Relaxed structures from a DFT study of Cl on S's site beside Cl on S's site in the same plane in free-standing monolayer 2H-WS2

They can include metastable forms and reference structures, such as a clean host or a free molecule. Learned potentials proposed many of the starting structures, and made any amorphous part.

A slab (Cl2S70W36, charge +2), relaxed in HSE06:
108
Lattice="18.9535 0 0 -9.4768 16.4142 0 0 0 19" pbc="T T F"
S 3.144 1.843 7.911
S 6.314 1.829 7.892
S 9.481 1.827 7.887
S 12.65 1.832 7.9
S 15.82 1.837 7.917
S 1.581 4.559 7.919
S 4.737 4.562 7.901
S 7.898 4.562 7.889
S 11.059 4.563 7.893
S 14.221 4.574 7.909
S -3.169 7.28 7.906
S 0.01 7.27 7.911
S 3.162 7.291 7.901
S 6.319 7.295 7.89
S 9.477 7.296 7.889
S 12.634 7.295 7.897
S -4.741 10.026 7.892
S -1.579 10.015 7.895
S 1.583 10.023 7.892
S 4.742 10.028 7.889
S 7.899 10.029 7.889
S 11.055 10.029 7.89
S -6.322 12.765 7.892
S -3.162 12.764 7.887
S 0.002 12.763 7.885
S 3.165 12.767 7.887
S 6.323 12.765 7.893
S 9.476 12.764 7.897
S -7.914 15.499 7.906
S -4.75 15.508 7.895
S -1.581 15.504 7.885
S 1.587 15.505 7.887
S 4.754 15.509 7.9
S 7.914 15.499 7.91
S -0.012 1.819 7.964
S -1.589 4.55 7.963
W 6.317 0.002 9.447
W 9.479 0.001 9.443
W 7.9 2.738 9.447
W 9.476 5.473 9.449
W 7.899 8.207 9.449
W -3.16 10.939 9.448
W 0.002 10.939 9.447
W 3.163 10.942 9.447
W 6.32 10.94 9.449
W 12.633 10.94 9.45
W -4.741 13.677 9.448
W -1.579 13.677 9.442
W 1.583 13.678 9.443
W 3.148 0.006 9.462
W 12.641 0.002 9.452
W 15.807 0.003 9.472
W 1.592 2.749 9.486
W 4.743 2.739 9.463
W 11.058 2.739 9.451
W 14.224 2.743 9.472
W 17.353 2.723 9.493
W 0.018 5.473 9.486
W 3.168 5.475 9.473
W 6.322 5.474 9.453
W 12.628 5.474 9.463
W 15.768 5.487 9.481
W -1.579 8.192 9.462
W 1.586 8.207 9.463
W 4.744 8.208 9.453
W 11.053 8.208 9.452
W 14.21 8.21 9.461
W 9.477 10.938 9.452
W 4.744 13.676 9.451
W 7.897 13.669 9.463
W 11.057 13.671 9.461
W 9.478 16.381 9.481
S 3.178 1.822 11.029
S 6.328 1.821 11.01
S 9.478 1.822 11.005
S 12.63 1.823 11.015
S 15.773 1.811 11.043
S 1.604 4.572 11.04
S 4.756 4.563 11.022
S 7.901 4.559 11.01
S 11.046 4.559 11.014
S 14.191 4.566 11.033
S -3.17 7.315 11.028
S 0.009 7.31 11.029
S 3.172 7.307 11.022
S 6.324 7.298 11.012
S 9.474 7.295 11.01
S 12.625 7.302 11.019
S -4.74 10.038 11.012
S -1.578 10.031 11.008
S 1.583 10.039 11.01
S 4.741 10.033 11.01
S 7.897 10.027 11.01
S 11.056 10.029 11.012
S -6.311 12.759 11.012
S -3.156 12.767 11.004
S 0.001 12.767 11.002
S 3.159 12.767 11.005
S 6.313 12.756 11.014
S 9.478 12.752 11.019
S -7.883 15.48 11.028
S -4.736 15.501 11.008
S -1.577 15.501 11.002
S 1.58 15.501 11.004
S 4.736 15.496 11.015
S 7.892 15.476 11.033
Cl 0.007 1.81 11.115
Cl -1.587 4.571 11.115

A slab (Cl2S70W36, charge +1, net moment 1 μB), relaxed in HSE06:
108
Lattice="18.9535 0 0 -9.4768 16.4142 0 0 0 19" pbc="T T F"
S 6.309 1.826 7.834
S 9.472 1.826 7.82
S 12.632 1.829 7.813
S 15.785 1.812 7.793
S -1.591 4.598 7.849
S 4.73 4.561 7.848
S 7.891 4.564 7.829
S 11.05 4.568 7.823
S 14.211 4.584 7.825
S -3.173 7.295 7.836
S 0.013 7.276 7.849
S 3.158 7.287 7.849
S 6.315 7.297 7.838
S 9.472 7.301 7.832
S 12.63 7.305 7.832
S -4.743 10.033 7.835
S -1.58 10.021 7.836
S 1.582 10.025 7.837
S 4.741 10.029 7.838
S 7.897 10.034 7.839
S 11.052 10.036 7.838
S -6.324 12.77 7.843
S -3.164 12.766 7.832
S 0 12.762 7.827
S 3.164 12.764 7.83
S 6.328 12.768 7.843
S -4.753 15.508 7.844
S -1.585 15.502 7.826
S 1.582 15.501 7.82
S 4.752 15.498 7.828
S -0.003 1.806 7.906
S 3.135 1.838 7.87
S 1.579 4.544 7.873
S 9.477 12.769 7.851
S -7.918 15.507 7.872
S 7.93 15.5 7.866
W 17.322 2.749 9.311
W 3.154 0.002 9.42
W 6.317 0 9.391
W 9.478 0.001 9.378
W 12.64 0.004 9.376
W 4.744 2.738 9.408
W 7.898 2.737 9.385
W 11.055 2.739 9.376
W 14.21 2.747 9.367
W 0.011 5.472 9.415
W 3.162 5.471 9.421
W 6.318 5.474 9.397
W 9.473 5.474 9.386
W 12.625 5.479 9.388
W 15.77 5.493 9.396
W -1.582 8.196 9.398
W 1.582 8.209 9.406
W 4.74 8.208 9.4
W 7.896 8.208 9.395
W 11.051 8.21 9.393
W 14.208 8.212 9.398
W -3.16 10.941 9.391
W 0.001 10.94 9.39
W 3.16 10.943 9.393
W 6.318 10.942 9.399
W 9.476 10.941 9.403
W 12.634 10.942 9.397
W -4.739 13.678 9.397
W -1.579 13.678 9.385
W 1.581 13.679 9.383
W 4.74 13.678 9.392
W 7.9 13.673 9.417
W 11.058 13.671 9.415
W 6.328 16.409 9.393
W 1.582 2.734 9.456
W 9.485 16.397 9.459
S 9.482 1.823 10.938
S 12.638 1.829 10.931
S 15.801 1.835 10.917
S 7.902 4.558 10.948
S 11.049 4.557 10.941
S 14.193 4.557 10.942
S -1.579 10.029 10.949
S -3.153 12.766 10.949
S 0.002 12.769 10.943
S 3.156 12.771 10.948
S -1.573 15.502 10.942
S 1.583 15.507 10.935
S 4.734 15.507 10.943
S 3.194 1.823 10.98
S 6.333 1.821 10.952
Cl -1.584 4.563 11.042
S 1.59 4.574 10.986
S 4.753 4.562 10.968
S -3.171 7.307 10.96
S 0.003 7.306 10.962
S 3.165 7.306 10.967
S 6.321 7.296 10.957
S 9.474 7.293 10.951
S 12.626 7.298 10.953
S -4.739 10.036 10.954
S 1.58 10.04 10.955
S 4.737 10.033 10.956
S 7.895 10.027 10.958
S 11.056 10.028 10.957
S -6.308 12.758 10.961
S 6.308 12.762 10.961
S 9.478 12.754 10.973
S -7.875 15.472 10.988
S -4.728 15.499 10.96
S 7.876 15.488 10.981
Cl 0.149 1.743 11.207

A slab (Cl2S70W36, charge +1, net moment 1 μB), relaxed in HSE06:
108
Lattice="18.9535 0 0 -9.4768 16.4142 0 0 0 19" pbc="T T F"
S 0.027 1.794 7.847
S 3.148 1.843 7.847
S 6.314 1.829 7.834
S 9.477 1.829 7.828
S 12.638 1.837 7.826
S 15.779 1.821 7.791
S 4.73 4.562 7.847
S 7.896 4.562 7.836
S 11.062 4.567 7.841
S 3.156 7.286 7.846
S 6.317 7.291 7.835
S 9.479 7.293 7.837
S 12.638 7.294 7.849
S -4.739 10.024 7.84
S -1.582 10.014 7.842
S 1.577 10.021 7.832
S 4.738 10.022 7.827
S 7.9 10.023 7.829
S 11.058 10.024 7.835
S -6.319 12.761 7.833
S -3.162 12.762 7.829
S -0.003 12.761 7.823
S 3.159 12.761 7.818
S 6.322 12.757 7.821
S 9.482 12.756 7.83
S -7.905 15.49 7.834
S -4.748 15.506 7.833
S -1.584 15.504 7.825
S 1.579 15.504 7.818
S 4.741 15.496 7.811
S 7.916 15.486 7.824
S -1.597 4.565 7.905
S 1.564 4.567 7.872
S 14.23 4.589 7.864
S -3.165 7.274 7.87
S 0 7.266 7.869
W 17.359 2.683 9.31
W 3.148 0.002 9.396
W 6.316 0.001 9.388
W 9.478 0 9.38
W 12.641 0.001 9.374
W 1.585 2.744 9.414
W 4.741 2.736 9.404
W 7.898 2.736 9.391
W 11.056 2.736 9.39
W 14.216 2.746 9.391
W 3.16 5.473 9.419
W 6.319 5.472 9.398
W 9.476 5.471 9.396
W 12.632 5.476 9.414
W -1.581 8.201 9.418
W 1.584 8.21 9.406
W 4.74 8.205 9.395
W 7.897 8.204 9.393
W 11.054 8.206 9.4
W 14.209 8.212 9.413
W -3.16 10.942 9.395
W 0 10.942 9.389
W 3.16 10.942 9.383
W 6.318 10.937 9.384
W 9.477 10.936 9.391
W 12.634 10.941 9.394
W -4.741 13.678 9.389
W -1.58 13.678 9.382
W 1.581 13.678 9.376
W 4.74 13.675 9.374
W 7.899 13.665 9.386
W 11.057 13.669 9.395
W 6.325 16.403 9.366
W 9.483 16.381 9.394
W -0.001 5.474 9.455
W 15.783 5.486 9.458
S 9.479 1.818 10.945
S 12.637 1.817 10.941
S 15.808 1.823 10.916
S 4.739 10.035 10.946
S 7.894 10.029 10.948
S -3.157 12.771 10.946
S 0.003 12.772 10.94
S 3.161 12.77 10.936
S 6.312 12.76 10.939
S -4.74 15.502 10.947
S -1.577 15.502 10.941
S 1.585 15.502 10.933
S 4.743 15.501 10.93
S 7.885 15.483 10.94
Cl 0.001 1.816 11.04
S 3.17 1.82 10.96
S 6.326 1.818 10.953
S 14.191 4.548 10.979
S 1.597 4.56 10.985
S 4.751 4.559 10.965
S 7.899 4.556 10.954
S 11.046 4.553 10.958
S -3.175 7.33 10.987
S 0.017 7.326 10.979
S 3.168 7.306 10.966
S 6.32 7.297 10.955
S 9.472 7.294 10.956
S 12.625 7.302 10.97
S -4.741 10.044 10.959
S -1.577 10.041 10.958
S 1.584 10.045 10.95
S 11.053 10.032 10.955
S -6.314 12.763 10.951
S 9.474 12.756 10.951
S -7.893 15.485 10.958
Cl -1.576 4.731 11.209

A slab (Cl2S70W36), relaxed in HSE06:
108
Lattice="18.9535 0 0 -9.4768 16.4142 0 0 0 19" pbc="T T F"
S 3.148 1.824 7.735
S 4.765 4.574 7.746
S 1.634 4.653 7.668
S 6.324 1.823 7.759
S 9.488 1.826 7.787
S 12.659 1.827 7.82
S 7.919 4.562 7.774
S 11.079 4.558 7.804
S 14.247 4.559 7.841
S -3.159 7.254 7.819
S 0.006 7.304 7.758
S 3.182 7.33 7.752
S 6.338 7.308 7.768
S 9.495 7.297 7.791
S 12.65 7.286 7.814
S -4.736 10.021 7.805
S -1.584 10.023 7.792
S 1.583 10.048 7.768
S 4.75 10.047 7.776
S 7.911 10.038 7.791
S 11.065 10.03 7.803
S -6.328 12.771 7.811
S -3.169 12.768 7.793
S -0.003 12.773 7.784
S 3.164 12.779 7.788
S 6.323 12.775 7.801
S 9.48 12.771 7.814
S -7.949 15.511 7.839
S -4.765 15.508 7.792
S -1.584 15.504 7.783
S 1.587 15.509 7.794
S 4.754 15.512 7.82
S -0.043 1.798 7.856
S 15.84 1.824 7.872
S -1.572 4.481 7.897
S 7.914 15.514 7.858
W 1.552 2.884 9.178
W 3.127 0.012 9.348
W 6.308 0.011 9.332
W 9.473 0.002 9.344
W 4.736 2.747 9.294
W 7.894 2.737 9.332
W 0.104 5.467 9.273
W 3.182 5.498 9.298
W 6.332 5.48 9.319
W 9.487 5.471 9.347
W -1.573 8.192 9.349
W 1.592 8.221 9.317
W 4.753 8.219 9.325
W 7.907 8.208 9.341
W 0.004 10.944 9.337
W 3.162 10.947 9.335
W 6.322 10.942 9.347
W -1.584 13.682 9.343
W 1.577 13.681 9.345
W 11.057 2.734 9.36
W 14.223 2.735 9.402
W -3.158 5.47 9.41
W 12.645 5.467 9.38
W -4.728 8.201 9.373
W 11.064 8.206 9.361
W -6.314 10.941 9.363
W -3.156 10.944 9.353
W 9.483 10.939 9.362
W -4.742 13.687 9.356
W 4.737 13.675 9.361
W 7.893 13.661 9.379
W 11.051 13.676 9.383
W 3.158 16.41 9.369
W 6.312 16.402 9.413
W 17.394 2.651 9.476
W 9.462 16.404 9.453
S 3.066 1.906 10.807
S 6.291 1.839 10.88
S 9.461 1.824 10.902
S 12.617 1.816 10.932
S 1.608 4.564 10.879
S 4.745 4.563 10.859
S 7.893 4.56 10.89
S 11.047 4.556 10.92
S -3.141 7.312 10.935
S 0.034 7.271 10.866
S 3.171 7.303 10.874
S 6.321 7.293 10.888
S 9.476 7.292 10.908
S 12.637 7.298 10.929
S -4.729 10.035 10.919
S -1.566 10.026 10.9
S 1.585 10.028 10.889
S 4.738 10.028 10.895
S 7.897 10.022 10.908
S 11.062 10.027 10.921
S 6.305 12.745 10.921
S 9.477 12.748 10.935
S -6.307 12.764 10.923
S -3.157 12.773 10.909
S -0.004 12.766 10.899
S 3.149 12.758 10.905
S -7.869 15.491 10.949
S -4.749 15.53 10.898
S -1.593 15.511 10.895
S 1.564 15.498 10.91
S 4.714 15.48 10.941
S 15.747 1.795 10.988
S 14.206 4.56 10.956
S 7.869 15.44 10.964
Cl -1.571 4.556 11.079
Cl -0.233 1.621 11.332

A slab (Cl2S70W36, net moment 2 μB), relaxed in HSE06:
108
Lattice="18.9535 0 0 -9.4768 16.4142 0 0 0 19" pbc="T T F"
S 15.681 1.756 7.786
S 3.156 1.848 7.94
S 6.313 1.827 7.922
S 9.462 1.821 7.906
S 12.597 1.816 7.888
S 4.751 4.567 7.935
S 7.903 4.563 7.919
S 11.06 4.565 7.913
S 14.228 4.579 7.921
S -3.157 7.27 7.939
S 0.021 7.279 7.939
S 3.173 7.3 7.934
S 6.329 7.3 7.924
S 9.485 7.3 7.921
S 12.643 7.296 7.926
S -4.737 10.024 7.925
S -1.58 10.011 7.927
S 1.581 10.024 7.921
S 4.746 10.032 7.919
S 7.907 10.034 7.921
S 11.061 10.032 7.925
S -6.322 12.77 7.926
S -3.167 12.761 7.919
S -0.011 12.755 7.911
S 3.15 12.753 7.906
S 6.326 12.765 7.914
S 9.482 12.771 7.927
S -7.917 15.515 7.941
S -4.755 15.51 7.929
S -1.594 15.497 7.911
S 1.559 15.489 7.897
S 4.714 15.471 7.888
S 7.922 15.502 7.922
S 0.028 1.841 7.972
S -1.549 4.574 7.97
S 1.611 4.576 7.957
W 17.186 2.628 9.3
W 14.188 2.714 9.436
W 3.141 16.403 9.447
W 6.287 16.399 9.437
W -0.001 0.003 9.506
W 3.149 0.011 9.496
W 6.314 0.001 9.478
W 4.751 2.738 9.494
W 7.898 2.735 9.475
W 11.042 2.731 9.462
W 1.633 2.782 9.518
W -3.155 5.467 9.504
W 0.068 5.493 9.517
W 3.189 5.487 9.507
W 6.334 5.478 9.485
W 9.484 5.473 9.476
W 12.638 5.468 9.48
W -4.735 8.205 9.489
W -1.573 8.191 9.495
W 1.589 8.215 9.492
W 4.753 8.216 9.484
W 7.907 8.211 9.481
W 11.062 8.208 9.483
W -6.316 10.943 9.483
W -3.159 10.938 9.48
W 0 10.937 9.476
W 3.16 10.942 9.474
W 6.324 10.946 9.476
W 9.482 10.945 9.483
W -7.896 13.681 9.491
W -4.741 13.679 9.481
W -1.586 13.674 9.471
W 1.571 13.671 9.462
W 4.728 13.667 9.462
W 7.896 13.68 9.481
W -0.01 16.408 9.463
S 6.332 1.82 11.041
S 9.475 1.815 11.026
S 12.622 1.811 11.007
S 15.759 1.802 11.002
S 11.057 4.549 11.03
S 14.205 4.527 11.027
S 7.912 4.558 11.037
S 6.333 7.303 11.042
S 9.484 7.295 11.038
S 12.637 7.289 11.042
S -4.736 10.033 11.042
S -1.578 10.028 11.039
S 1.584 10.043 11.04
S 4.745 10.042 11.036
S 7.901 10.035 11.038
S 11.06 10.032 11.041
S -6.314 12.765 11.043
S -3.159 12.765 11.035
S -0.003 12.766 11.028
S 3.151 12.768 11.025
S 6.31 12.77 11.03
S 9.473 12.768 11.043
S -4.739 15.503 11.04
S -1.581 15.498 11.028
S 1.573 15.497 11.016
S 4.721 15.495 11.007
S 7.865 15.508 11.029
S 3.193 1.828 11.064
S 1.635 4.591 11.081
S 4.773 4.566 11.054
S -3.164 7.296 11.052
S 0.022 7.321 11.062
S 3.182 7.32 11.053
S -7.898 15.496 11.053
Cl 0.094 1.808 11.214
Cl -1.545 4.646 11.212

A slab (Cl2S70W36, charge -1, net moment 1 μB), relaxed in HSE06:
108
Lattice="18.9535 0 0 -9.4768 16.4142 0 0 0 19" pbc="T T F"
S -1.585 4.552 7.428
S -3.177 7.295 7.44
S 0.015 7.288 7.443
S 3.124 1.837 7.528
S 6.308 1.825 7.509
S 9.477 1.824 7.505
S 12.655 1.826 7.516
S 1.613 4.54 7.473
S 4.744 4.556 7.504
S 7.896 4.56 7.503
S 11.05 4.557 7.495
S 14.193 4.55 7.462
S 3.169 7.298 7.49
S 6.321 7.297 7.504
S 9.472 7.298 7.502
S 12.625 7.301 7.486
S -4.746 10.039 7.487
S -1.582 10.027 7.479
S 1.583 10.037 7.486
S 4.742 10.039 7.507
S 7.897 10.038 7.515
S 11.051 10.039 7.508
S -6.328 12.777 7.517
S -3.166 12.773 7.5
S 0 12.772 7.499
S 3.166 12.778 7.513
S 6.321 12.777 7.532
S 9.475 12.775 7.535
S -7.928 15.521 7.539
S -4.76 15.514 7.523
S -1.585 15.507 7.506
S 1.587 15.509 7.514
S 4.762 15.526 7.538
S 15.899 1.887 7.639
S 7.906 15.504 7.56
S -0.137 1.903 7.714
W 0.009 5.426 8.958
W 15.794 5.44 8.958
W 12.634 5.477 9.042
W -4.738 8.204 9.03
W -1.584 8.174 9.009
W 1.576 8.203 9.03
W -3.159 10.936 9.044
W -0.003 10.935 9.043
W 3.14 0.013 9.092
W 6.314 0.004 9.068
W 9.474 0.002 9.064
W 12.639 0.01 9.08
W 4.733 2.739 9.073
W 7.895 2.737 9.062
W 11.058 2.738 9.061
W 1.592 2.782 9.096
W 14.211 2.762 9.083
W 3.162 5.479 9.052
W 6.318 5.473 9.063
W 9.477 5.471 9.058
W 4.738 8.209 9.057
W 7.897 8.208 9.065
W 11.056 8.208 9.055
W -6.314 10.941 9.062
W 3.153 10.943 9.06
W 6.315 10.943 9.075
W 9.478 10.941 9.077
W -7.893 13.684 9.092
W -4.741 13.679 9.069
W -1.583 13.678 9.058
W 1.577 13.679 9.065
W 4.734 13.687 9.085
W 7.897 13.674 9.103
W 6.338 16.395 9.123
W 9.471 16.367 9.132
W -1.637 3.064 9.273
S 3.164 1.843 10.645
S 6.32 1.828 10.624
S 9.477 1.828 10.618
S 12.63 1.841 10.631
S 1.552 4.604 10.618
S 4.735 4.57 10.622
S 7.899 4.561 10.619
S 11.065 4.566 10.613
S 14.247 4.593 10.603
S -3.138 7.228 10.557
S -0.025 7.224 10.553
S 3.146 7.304 10.603
S 6.314 7.296 10.619
S 9.481 7.294 10.617
S 12.648 7.297 10.6
S -4.725 10.013 10.606
S -1.581 9.991 10.583
S 1.563 10.013 10.604
S 4.728 10.027 10.621
S 7.896 10.025 10.63
S 11.065 10.023 10.623
S -6.306 12.755 10.631
S -3.155 12.753 10.613
S -0.007 12.753 10.611
S 3.147 12.761 10.627
S 6.304 12.755 10.644
S 9.485 12.751 10.648
S -4.737 15.504 10.629
S -1.582 15.499 10.62
S 1.572 15.503 10.625
S 15.762 1.842 10.674
S -7.878 15.488 10.674
S 4.724 15.505 10.655
S 7.887 15.474 10.683
Cl 0.014 1.811 10.765
Cl -1.559 4.199 11.572

A slab (Cl2S70W36, charge -1, net moment 1 μB), relaxed in HSE06:
108
Lattice="18.9535 0 0 -9.4768 16.4142 0 0 0 19" pbc="T T F"
S 15.663 1.694 7.726
S 12.561 1.783 7.845
S 6.3 1.825 7.916
S 9.443 1.811 7.889
S 3.136 1.857 7.944
S -1.497 4.638 7.941
S 4.755 4.569 7.936
S 7.906 4.562 7.912
S 11.073 4.562 7.898
S 14.257 4.564 7.91
S -3.145 7.267 7.949
S 0.035 7.296 7.949
S 3.182 7.305 7.942
S 6.335 7.302 7.926
S 9.495 7.299 7.918
S 12.66 7.29 7.923
S -4.733 10.028 7.926
S -1.579 10.011 7.934
S 1.585 10.028 7.929
S 4.751 10.034 7.925
S 7.912 10.034 7.925
S 11.067 10.031 7.927
S -0.018 12.748 7.912
S 3.149 12.748 7.909
S -6.328 12.774 7.927
S -3.174 12.76 7.92
S 6.327 12.763 7.918
S 9.481 12.771 7.931
S -7.932 15.532 7.943
S -4.768 15.513 7.928
S -1.608 15.491 7.905
S 1.543 15.471 7.884
S 4.709 15.454 7.883
S 7.923 15.499 7.925
S -0.055 1.896 8.032
S 1.621 4.588 7.97
W 17.012 2.744 9.254
W 14.177 2.628 9.379
W 11.031 2.719 9.437
W 3.121 16.392 9.429
W 6.283 16.39 9.431
W 3.139 0.019 9.497
W 6.305 0.001 9.472
W 18.933 0.009 9.507
W 4.746 2.738 9.493
W 7.892 2.73 9.463
W 1.627 2.798 9.528
W -3.091 5.452 9.506
W 0.099 5.522 9.536
W 3.204 5.493 9.514
W 6.343 5.477 9.482
W 9.495 5.465 9.464
W 12.655 5.455 9.464
W -4.731 8.209 9.489
W -1.566 8.197 9.505
W 1.6 8.225 9.503
W 4.763 8.219 9.489
W 7.916 8.21 9.48
W 11.076 8.201 9.479
W -6.313 10.947 9.484
W -3.159 10.94 9.485
W -0.001 10.939 9.483
W 3.165 10.944 9.48
W 6.329 10.946 9.481
W 9.487 10.943 9.485
W -7.901 13.69 9.491
W -4.748 13.682 9.48
W -1.593 13.673 9.469
W 1.564 13.665 9.461
W 4.725 13.663 9.464
W 7.895 13.68 9.485
W -0.02 16.401 9.451
S 6.329 1.819 11.035
S 9.47 1.81 11.009
S 12.609 1.797 10.979
S 15.734 1.808 11.003
S 11.074 4.535 11.009
S 14.228 4.476 10.992
S 7.924 4.552 11.026
S 6.345 7.3 11.042
S 9.497 7.284 11.03
S 12.652 7.27 11.034
S -4.736 10.035 11.046
S -1.579 10.033 11.047
S 4.752 10.044 11.042
S 7.91 10.032 11.04
S 11.068 10.025 11.039
S 1.589 10.053 11.048
S -6.319 12.771 11.042
S -3.165 12.769 11.035
S -0.01 12.769 11.029
S 3.148 12.771 11.028
S 6.31 12.771 11.035
S 9.476 12.768 11.044
S -4.747 15.507 11.037
S -1.588 15.499 11.022
S 1.562 15.494 11.007
S 4.708 15.498 11
S 7.861 15.513 11.03
S 3.187 1.832 11.067
S 1.658 4.6 11.093
S 4.787 4.564 11.054
S -3.159 7.285 11.052
S 0.035 7.347 11.081
S 3.196 7.326 11.061
S -7.91 15.506 11.053
Cl 0.07 1.821 11.209
Cl -1.474 4.701 11.274

A slab (Cl2S70W36, charge -1, net moment 1 μB), relaxed in HSE06:
108
Lattice="18.9535 0 0 -9.4768 16.4142 0 0 0 19" pbc="T T F"
S -0.012 1.782 7.635
S 3.169 1.814 7.604
S 6.329 1.819 7.643
S 1.608 4.626 7.565
S 4.757 4.57 7.631
S 3.169 7.318 7.644
S 9.487 1.824 7.672
S 12.656 1.828 7.7
S 7.912 4.562 7.661
S 11.068 4.561 7.689
S 14.221 4.564 7.719
S -3.166 7.266 7.693
S -0.006 7.279 7.657
S 6.329 7.308 7.658
S 9.487 7.301 7.681
S 12.641 7.297 7.7
S -4.74 10.025 7.694
S -1.586 10.017 7.684
S 1.577 10.037 7.661
S 4.745 10.044 7.668
S 7.905 10.041 7.683
S 11.061 10.036 7.694
S -6.329 12.775 7.697
S -3.168 12.764 7.681
S -0.002 12.767 7.672
S 3.164 12.776 7.678
S 6.326 12.782 7.692
S 9.48 12.773 7.703
S -7.967 15.522 7.738
S -4.76 15.501 7.671
S -1.58 15.499 7.668
S 1.589 15.507 7.682
S 4.761 15.517 7.706
S 15.854 1.849 7.784
S -1.592 4.424 7.817
S 7.935 15.532 7.761
W 1.552 2.818 9.053
W 3.137 0.017 9.222
W 6.31 0.006 9.215
W 9.473 0 9.229
W 4.738 2.741 9.177
W 7.893 2.734 9.217
W 11.056 2.732 9.244
W 0.076 5.443 9.18
W 3.169 5.48 9.183
W 6.323 5.476 9.205
W 9.477 5.473 9.233
W -1.581 8.184 9.24
W 1.581 8.206 9.21
W 4.742 8.212 9.215
W 7.899 8.209 9.231
W 11.057 8.211 9.249
W -3.158 10.943 9.243
W 0.001 10.939 9.227
W 3.157 10.942 9.225
W 6.317 10.946 9.237
W -4.742 13.687 9.241
W -1.583 13.679 9.23
W 1.576 13.678 9.233
W 4.737 13.679 9.249
W 12.638 -0.001 9.254
W -0.008 0.089 9.349
W 14.199 2.756 9.281
W 12.632 5.478 9.262
W 15.765 5.495 9.277
W -4.729 8.206 9.26
W -6.315 10.947 9.252
W 9.479 10.944 9.252
W 7.902 13.662 9.269
W 11.05 13.671 9.27
W 6.315 16.41 9.299
W -1.421 2.55 9.372
S 3.074 1.889 10.696
S 4.736 4.555 10.743
S 6.292 1.833 10.764
S 9.46 1.823 10.787
S 12.617 1.818 10.819
S 1.595 4.518 10.751
S 7.886 4.557 10.775
S 11.04 4.558 10.803
S 14.193 4.573 10.833
S -3.149 7.311 10.831
S 0.025 7.256 10.761
S 3.16 7.286 10.762
S 6.312 7.29 10.775
S 9.469 7.294 10.795
S 12.631 7.305 10.814
S -4.732 10.037 10.808
S -1.569 10.021 10.789
S 1.58 10.02 10.779
S 4.733 10.025 10.783
S 7.891 10.025 10.797
S 11.059 10.032 10.809
S -6.306 12.77 10.813
S -3.157 12.774 10.795
S -0.004 12.763 10.786
S 3.149 12.758 10.792
S 6.306 12.754 10.81
S 9.479 12.755 10.826
S -7.875 15.511 10.824
S -4.751 15.53 10.779
S -1.592 15.509 10.78
S 1.567 15.498 10.794
S 4.72 15.487 10.826
S 7.878 15.459 10.849
S 15.758 1.809 10.857
Cl -1.571 4.517 10.944
Cl -0.234 1.607 11.435

A slab (Cl2S70W36, charge -2), relaxed in HSE06:
108
Lattice="18.9535 0 0 -9.4768 16.4142 0 0 0 19" pbc="T T F"
S -0.011 1.822 7.356
S 3.156 1.846 7.369
S 6.329 1.825 7.42
S 1.608 4.637 7.365
S 4.755 4.574 7.423
S 3.166 7.318 7.441
S 6.326 7.302 7.447
S -6.311 12.755 7.428
S -3.156 12.761 7.444
S 6.311 12.763 7.445
S 9.476 12.752 7.433
S -7.91 15.481 7.373
S -4.746 15.506 7.417
S -1.574 15.502 7.443
S 7.871 15.475 7.401
S 9.492 1.826 7.461
S 12.669 1.83 7.493
S 7.914 4.56 7.451
S 11.076 4.556 7.483
S 14.235 4.56 7.523
S -3.151 7.259 7.484
S -0.006 7.271 7.461
S 9.489 7.292 7.465
S 12.65 7.288 7.486
S -4.729 10.018 7.465
S -1.579 10.013 7.469
S 1.577 10.031 7.45
S 4.74 10.037 7.45
S 7.9 10.028 7.45
S 11.065 10.022 7.456
S 0.001 12.765 7.453
S 3.159 12.771 7.454
S 1.589 15.508 7.465
S 4.748 15.52 7.469
S 15.901 1.883 7.612
S -1.569 4.347 7.712
W 3.117 0.017 8.937
W 18.903 0.012 8.889
W 1.531 2.838 8.852
W 6.306 0.006 8.981
W 9.473 -0.001 9.012
W 4.732 2.736 8.954
W 7.891 2.731 9.002
W 11.062 2.726 9.037
W 0.091 5.45 9.001
W 3.171 5.481 8.981
W 6.324 5.473 8.996
W 9.48 5.469 9.023
W -4.723 8.21 9.041
W -1.58 8.19 9.037
W 1.58 8.21 9.008
W 4.744 8.212 9.006
W 7.901 8.208 9.011
W 11.061 8.21 9.026
W -6.313 10.95 9.008
W -3.157 10.947 9.015
W 0.003 10.942 9.013
W 3.158 10.944 9.008
W 6.32 10.946 9.007
W 9.481 10.942 9.002
W -7.896 13.679 8.968
W -4.745 13.687 8.985
W -1.583 13.68 9.003
W 1.578 13.678 9.013
W 4.74 13.678 9.012
W 7.901 13.672 8.991
W 3.165 16.411 9.035
W 6.339 16.388 9.038
W 14.201 2.754 9.084
W 12.639 5.475 9.055
W 15.77 5.502 9.085
W -1.281 2.405 9.28
S 6.282 1.823 10.541
S 3.049 1.865 10.454
S 4.738 4.542 10.532
S -6.324 12.793 10.549
S 9.491 12.777 10.544
S -4.785 15.533 10.517
S -7.955 15.562 10.486
S 9.459 1.818 10.573
S 12.622 1.806 10.614
S 15.775 1.774 10.65
S 1.607 4.517 10.56
S 7.887 4.552 10.563
S 11.044 4.555 10.593
S 14.199 4.568 10.629
S -3.154 7.327 10.628
S 0.027 7.272 10.571
S 3.165 7.29 10.557
S 6.318 7.291 10.562
S 9.474 7.297 10.576
S 12.634 7.312 10.597
S -1.574 10.035 10.575
S 1.583 10.029 10.568
S 4.741 10.033 10.564
S 7.901 10.036 10.564
S 11.059 10.045 10.569
S -4.738 10.051 10.577
S -3.171 12.784 10.559
S -0.007 12.769 10.566
S 3.16 12.764 10.567
S 6.329 12.772 10.563
S -1.602 15.508 10.555
S 1.57 15.496 10.576
S 4.748 15.484 10.585
S 7.947 15.513 10.559
Cl -1.592 4.565 10.732
Cl -0.324 1.999 11.644
